Relaxed structures from a DFT study of Ti(N(CH3)2)2 adsorbed on Si-terminated C54-TiSi2(111)

They can include metastable forms and reference structures, such as a clean host or a free molecule. Learned potentials proposed many of the starting structures, and made any amorphous part.

A slab (C4H12N2Si48Ti25), relaxed in rev-vdW-DF2 with the first 30 atoms held:
91
Lattice="11.8869 0 0 -3.2621 11.4608 0 0 0 25" pbc="T T F"
Si 0.07 2.651 6
Si 6.014 2.651 6
Si 2.945 6.471 6
Si 8.889 6.471 6
Si -0.123 10.292 6
Si 5.82 10.292 6
Si 3.042 1.896 6.934
Si 8.986 1.896 6.934
Si -0.026 5.716 6.934
Si 5.917 5.716 6.934
Si 2.849 9.536 6.934
Si 8.792 9.536 6.934
Ti 5.072 0.384 7.256
Ti 11.016 0.384 7.256
Ti 2.004 4.204 7.256
Ti 7.947 4.204 7.256
Ti -1.065 8.024 7.256
Ti 4.879 8.024 7.256
Ti -0.968 3.448 8.19
Ti 4.975 3.448 8.19
Ti 1.907 7.269 8.19
Ti 7.85 7.269 8.19
Ti -1.162 11.089 8.19
Ti 4.782 11.089 8.19
Si 1.062 1.936 8.512
Si 7.005 1.936 8.512
Si 3.937 5.757 8.512
Si 9.88 5.757 8.512
Si 0.868 9.577 8.512
Si 6.812 9.577 8.512
Si 6.87 5.017 9.449
Si 3.996 1.196 9.468
Si 9.942 1.214 9.458
Si 0.938 5.026 9.473
Si 3.81 8.833 9.463
Si -2.123 8.853 9.453
Si 2.935 3.445 9.746
Si 8.867 3.463 9.714
Si 5.795 7.258 9.717
Si 2.73 11.089 9.725
Si 8.672 11.096 9.742
Si -0.132 7.264 9.751
Si 2.834 6.51 10.544
Si -0.259 10.302 10.523
Si -0.031 2.704 10.55
Si 5.883 2.7 10.553
Si 8.78 6.532 10.582
Si 5.653 10.387 10.567
Ti 7.681 8.859 10.979
Ti 7.923 1.206 11.111
Ti 4.897 5.012 11.147
Ti 2.006 1.155 11.164
Ti -1.07 5.006 11.18
Ti 1.818 8.819 11.159
Ti 4.98 0.425 11.898
Ti 10.861 0.39 11.916
Ti 7.861 4.245 11.898
Ti 1.885 4.256 11.91
Ti -1.254 8.052 11.901
Ti 4.834 8.078 11.902
Si 9.797 2.706 12.218
Si 3.847 2.737 12.269
Si 0.749 6.558 12.301
Si 6.887 6.584 12.268
Si 3.757 10.376 12.279
Si -2.376 10.328 12.436
Si 0.232 2.559 12.911
Si 6.186 2.629 12.92
Si 3.104 6.457 12.897
Si 0.02 10.242 12.854
Si 6.06 10.175 13.119
Si 9.178 6.232 13.162
Ti 8.07 8.485 13.613
N 6.61 9.595 14.845
N 8.846 6.775 14.918
H 5.254 7.963 14.974
H 7.066 5.65 15.12
H -1.188 7.79 15.093
H 7.837 11.301 15.146
C 5.619 8.796 15.591
C 7.919 5.977 15.732
C -1.887 7.213 15.72
C 7.144 10.665 15.713
H 4.75 9.417 15.881
H 8.423 5.08 16.135
H -1.339 6.347 16.137
H 6.326 11.297 16.107
H 6.073 8.389 16.51
H 7.54 6.571 16.582
H -2.219 7.847 16.562
H 7.682 10.227 16.572

A slab (C4H12N2Si48Ti25), relaxed in rev-vdW-DF2 with the first 30 atoms held:
91
Lattice="11.8869 0 0 -3.2621 11.4608 0 0 0 25" pbc="T T F"
Si 0.07 2.651 6
Si 6.014 2.651 6
Si 2.945 6.471 6
Si 8.889 6.471 6
Si -0.123 10.292 6
Si 5.82 10.292 6
Si 3.042 1.896 6.934
Si 8.986 1.896 6.934
Si -0.026 5.716 6.934
Si 5.917 5.716 6.934
Si 2.849 9.536 6.934
Si 8.792 9.536 6.934
Ti 5.072 0.384 7.256
Ti 11.016 0.384 7.256
Ti 2.004 4.204 7.256
Ti 7.947 4.204 7.256
Ti -1.065 8.024 7.256
Ti 4.879 8.024 7.256
Ti -0.968 3.448 8.19
Ti 4.975 3.448 8.19
Ti 1.907 7.269 8.19
Ti 7.85 7.269 8.19
Ti -1.162 11.089 8.19
Ti 4.782 11.089 8.19
Si 1.062 1.936 8.512
Si 7.005 1.936 8.512
Si 3.937 5.757 8.512
Si 9.88 5.757 8.512
Si 0.868 9.577 8.512
Si 6.812 9.577 8.512
Si 3.788 8.845 9.45
Si 3.992 1.208 9.464
Si 9.952 1.213 9.46
Si 0.916 5.026 9.465
Si 6.872 5.03 9.459
Si -2.14 8.851 9.463
Si 2.918 3.455 9.719
Si -0.152 7.268 9.745
Si 5.796 7.273 9.735
Si 2.726 11.097 9.735
Si 8.679 11.088 9.742
Si 8.879 3.455 9.758
Si -0.054 2.684 10.48
Si 2.819 6.518 10.546
Si 8.765 6.521 10.542
Si -0.247 10.34 10.546
Si 5.685 10.326 10.544
Si 5.896 2.7 10.559
Ti 1.986 1.183 11.134
Ti 7.955 1.187 11.08
Ti 4.869 5.01 11.142
Ti 1.799 8.832 11.138
Ti 7.737 8.833 11.149
Ti -1.097 4.978 11.177
Ti 4.938 0.456 11.913
Ti 10.854 0.469 11.883
Ti 1.871 4.284 11.879
Ti 7.792 4.257 11.876
Ti -1.216 8.1 11.903
Ti 4.732 8.088 11.892
Si 3.641 10.406 12.225
Si 3.803 2.747 12.253
Si 0.727 6.575 12.272
Si 6.678 6.569 12.277
Si -2.349 10.4 12.277
Si 0.138 2.668 12.788
Si 9.599 2.658 12.78
Si 6.11 2.608 12.949
Si 9.009 6.445 12.901
Si 3.067 6.455 12.912
Si -0.001 10.268 12.909
Si 5.95 10.26 12.948
Ti 7.814 0.89 13.937
N 9.263 2.337 14.649
H 10.689 0.773 14.921
H 8.011 4.045 14.867
H 4.36 9.243 15.244
C 10.316 1.665 15.441
C 8.819 3.529 15.402
N 3.942 11.291 15.391
H 9.659 4.237 15.532
H 11.17 2.346 15.621
H 6.549 1.821 15.748
H 2.745 9.632 15.906
C 3.81 9.942 15.887
C 6.479 0.805 16.195
H 5.399 0.57 16.251
H 9.904 1.357 16.418
H 8.457 3.237 16.402
H 4.201 9.857 16.92
H 6.888 0.874 17.222

A slab (C4H12N2Si48Ti25), relaxed in rev-vdW-DF2 with the first 30 atoms held:
91
Lattice="11.8869 0 0 -3.2621 11.4608 0 0 0 25" pbc="T T F"
Si 0.07 2.651 6
Si 6.014 2.651 6
Si 2.945 6.471 6
Si 8.889 6.471 6
Si -0.123 10.292 6
Si 5.82 10.292 6
Si 3.042 1.896 6.934
Si 8.986 1.896 6.934
Si -0.026 5.716 6.934
Si 5.917 5.716 6.934
Si 2.849 9.536 6.934
Si 8.792 9.536 6.934
Ti 5.072 0.384 7.256
Ti 11.016 0.384 7.256
Ti 2.004 4.204 7.256
Ti 7.947 4.204 7.256
Ti -1.065 8.024 7.256
Ti 4.879 8.024 7.256
Ti -0.968 3.448 8.19
Ti 4.975 3.448 8.19
Ti 1.907 7.269 8.19
Ti 7.85 7.269 8.19
Ti -1.162 11.089 8.19
Ti 4.782 11.089 8.19
Si 1.062 1.936 8.512
Si 7.005 1.936 8.512
Si 3.937 5.757 8.512
Si 9.88 5.757 8.512
Si 0.868 9.577 8.512
Si 6.812 9.577 8.512
Si 3.995 1.211 9.46
Si 9.927 1.207 9.466
Si 0.914 5.024 9.451
Si 6.871 5.03 9.463
Si -2.144 8.848 9.462
Si 3.819 8.854 9.459
Si 2.921 3.453 9.737
Si 8.861 3.45 9.746
Si -0.144 7.274 9.742
Si 5.802 7.266 9.742
Si 8.667 11.094 9.717
Si 2.741 11.096 9.756
Si -0.055 2.7 10.544
Si 5.89 2.697 10.541
Si 2.807 6.505 10.542
Si 8.767 6.518 10.539
Si 5.695 10.324 10.479
Si -0.245 10.341 10.561
Ti 1.993 1.19 11.145
Ti -1.074 5.014 11.143
Ti 4.861 5.01 11.143
Ti 1.817 8.834 11.075
Ti 7.733 8.821 11.13
Ti 7.914 1.153 11.184
Ti 4.913 0.434 11.876
Ti 10.885 0.467 11.876
Ti 1.854 4.271 11.895
Ti 7.792 4.281 11.902
Ti -1.197 8.101 11.908
Ti 4.713 8.119 11.881
Si -2.338 10.385 12.246
Si 3.798 2.748 12.279
Si 9.734 2.756 12.272
Si 0.75 6.585 12.272
Si 6.65 6.58 12.28
Si 3.481 10.319 12.774
Si 5.905 10.305 12.787
Si 0.186 2.637 12.91
Si 6.128 2.629 12.9
Si 3.073 6.434 12.932
Si 8.997 6.456 12.898
Si -0.04 10.26 12.97
Ti 1.678 8.586 13.906
N 3.135 10.014 14.635
H 5.109 0.237 14.827
H 4.585 8.479 14.946
H -1.104 8.606 15.361
C 4.194 9.376 15.444
C 2.624 11.174 15.396
N 0.856 7.837 15.47
H 6.706 0.424 15.61
H 5.037 10.073 15.609
H -0.993 6.914 15.919
H 2.701 6.883 15.914
C -0.507 7.91 15.964
H 1.256 5.887 16.202
C 1.658 6.917 16.266
H 3.787 9.093 16.43
H 2.188 10.834 16.351
H -0.524 8.245 17.019
H 1.666 7.216 17.332

A slab (C4H12N2Si48Ti25), relaxed in rev-vdW-DF2 with the first 30 atoms held:
91
Lattice="11.8869 0 0 -3.2621 11.4608 0 0 0 25" pbc="T T F"
Si 0.07 2.651 6
Si 6.014 2.651 6
Si 2.945 6.471 6
Si 8.889 6.471 6
Si -0.123 10.292 6
Si 5.82 10.292 6
Si 3.042 1.896 6.934
Si 8.986 1.896 6.934
Si -0.026 5.716 6.934
Si 5.917 5.716 6.934
Si 2.849 9.536 6.934
Si 8.792 9.536 6.934
Ti 5.072 0.384 7.256
Ti 11.016 0.384 7.256
Ti 2.004 4.204 7.256
Ti 7.947 4.204 7.256
Ti -1.065 8.024 7.256
Ti 4.879 8.024 7.256
Ti -0.968 3.448 8.19
Ti 4.975 3.448 8.19
Ti 1.907 7.269 8.19
Ti 7.85 7.269 8.19
Ti -1.162 11.089 8.19
Ti 4.782 11.089 8.19
Si 1.062 1.936 8.512
Si 7.005 1.936 8.512
Si 3.937 5.757 8.512
Si 9.88 5.757 8.512
Si 0.868 9.577 8.512
Si 6.812 9.577 8.512
Si 3.997 1.207 9.46
Si 9.94 1.207 9.461
Si 0.929 5.022 9.458
Si 6.875 5.023 9.463
Si -2.14 8.841 9.45
Si 3.818 8.854 9.466
Si 2.922 3.454 9.729
Si 8.874 3.454 9.743
Si -0.156 7.258 9.72
Si 5.815 7.265 9.743
Si 8.669 11.095 9.714
Si 2.716 11.084 9.75
Si -0.05 2.705 10.549
Si 5.901 2.698 10.548
Si 2.82 6.519 10.548
Si 8.771 6.513 10.546
Si 5.691 10.322 10.512
Si -0.279 10.358 10.559
Ti 1.763 8.82 11.047
Ti 1.988 1.188 11.11
Ti -1.057 5.013 11.145
Ti 7.748 8.825 11.133
Ti 7.947 1.167 11.155
Ti 4.87 5.009 11.15
Ti 4.906 0.396 11.932
Ti 10.921 0.447 11.883
Ti 1.874 4.266 11.905
Ti 7.815 4.261 11.906
Ti -1.176 8.084 11.874
Ti 4.756 8.097 11.885
Si 3.823 2.731 12.247
Si 9.774 2.744 12.26
Si 0.808 6.598 12.32
Si 6.689 6.556 12.284
Si -2.22 10.385 12.251
Si 3.608 10.391 12.423
Si 6.003 10.254 12.84
Si 0.229 2.614 12.916
Si 6.15 2.581 12.907
Si 3.149 6.377 12.933
Si 9.034 6.441 12.903
Si 0.071 10.162 13.065
Ti 2.276 8.754 13.887
H -0.745 7.903 14.827
N 0.462 9.651 14.811
H 4.747 0.01 15.209
N 3.374 8.939 15.419
H 4.599 10.631 15.435
C -0.483 8.742 15.486
H 2.164 7.212 15.669
C 0.79 10.781 15.708
H -1.414 9.277 15.753
C 4.393 9.74 16.044
H -0.127 11.337 15.979
C 2.966 7.782 16.197
H 5.337 9.171 16.163
H 3.795 7.064 16.349
H -0.036 8.342 16.412
H 1.264 10.407 16.63
H 4.076 10.073 17.053
H 2.553 8.07 17.184

A slab (C4H12N2Si48Ti25), relaxed in rev-vdW-DF2 with the first 30 atoms held:
91
Lattice="11.8869 0 0 -3.2621 11.4608 0 0 0 25" pbc="T T F"
Si 0.07 2.651 6
Si 6.014 2.651 6
Si 2.945 6.471 6
Si 8.889 6.471 6
Si -0.123 10.292 6
Si 5.82 10.292 6
Si 3.042 1.896 6.934
Si 8.986 1.896 6.934
Si -0.026 5.716 6.934
Si 5.917 5.716 6.934
Si 2.849 9.536 6.934
Si 8.792 9.536 6.934
Ti 5.072 0.384 7.256
Ti 11.016 0.384 7.256
Ti 2.004 4.204 7.256
Ti 7.947 4.204 7.256
Ti -1.065 8.024 7.256
Ti 4.879 8.024 7.256
Ti -0.968 3.448 8.19
Ti 4.975 3.448 8.19
Ti 1.907 7.269 8.19
Ti 7.85 7.269 8.19
Ti -1.162 11.089 8.19
Ti 4.782 11.089 8.19
Si 1.062 1.936 8.512
Si 7.005 1.936 8.512
Si 3.937 5.757 8.512
Si 9.88 5.757 8.512
Si 0.868 9.577 8.512
Si 6.812 9.577 8.512
Si 4.007 1.206 9.465
Si 9.934 1.196 9.456
Si 0.945 5.031 9.458
Si 6.872 5.023 9.457
Si 3.796 8.845 9.465
Si -2.14 8.853 9.455
Si 2.938 3.448 9.742
Si 8.854 3.438 9.731
Si -0.156 7.266 9.748
Si 5.792 7.275 9.715
Si 2.737 11.093 9.746
Si 8.674 11.099 9.727
Si -0.06 2.69 10.535
Si 5.901 2.698 10.548
Si 2.818 6.492 10.515
Si 8.736 6.542 10.547
Si -0.231 10.342 10.543
Si 5.696 10.341 10.55
Ti -1.112 4.999 11.014
Ti 2.001 1.187 11.138
Ti 4.876 5.006 11.144
Ti 7.741 8.831 11.119
Ti 7.957 1.193 11.152
Ti 1.8 8.794 11.166
Ti 10.883 0.435 11.904
Ti 4.943 0.452 11.907
Ti 1.857 4.27 11.89
Ti 7.87 4.286 11.903
Ti -1.226 8.054 11.912
Ti 4.763 8.08 11.885
Si -2.315 10.38 12.249
Si 3.812 2.75 12.286
Si 6.769 6.568 12.255
Si 3.628 10.384 12.262
Si 9.828 2.771 12.362
Si 0.657 6.509 12.504
Si 3.062 6.465 12.849
Si 0.298 2.534 12.907
Si 6.164 2.643 12.903
Si 0.015 10.23 12.9
Si 5.967 10.248 12.916
Si 9.039 6.447 13.072
Ti -0.823 4.785 13.844
N 9.442 5.999 14.815
H 8.048 4.402 14.958
H -1.188 7.686 15.098
N -0.21 4.057 15.519
H 1.472 5.336 15.503
C 8.451 5.217 15.576
C -1.891 7.067 15.671
H 10.13 2.653 15.804
H 7.609 5.862 15.891
H 1.82 3.652 15.974
C 1.075 4.47 16.055
H 9.186 7.713 16.055
H -0.121 2.047 16.164
C -0.784 2.935 16.231
H 8.919 4.788 16.476
H -1.356 6.621 16.527
H 0.986 4.752 17.122
H 10.964 3.168 17.305
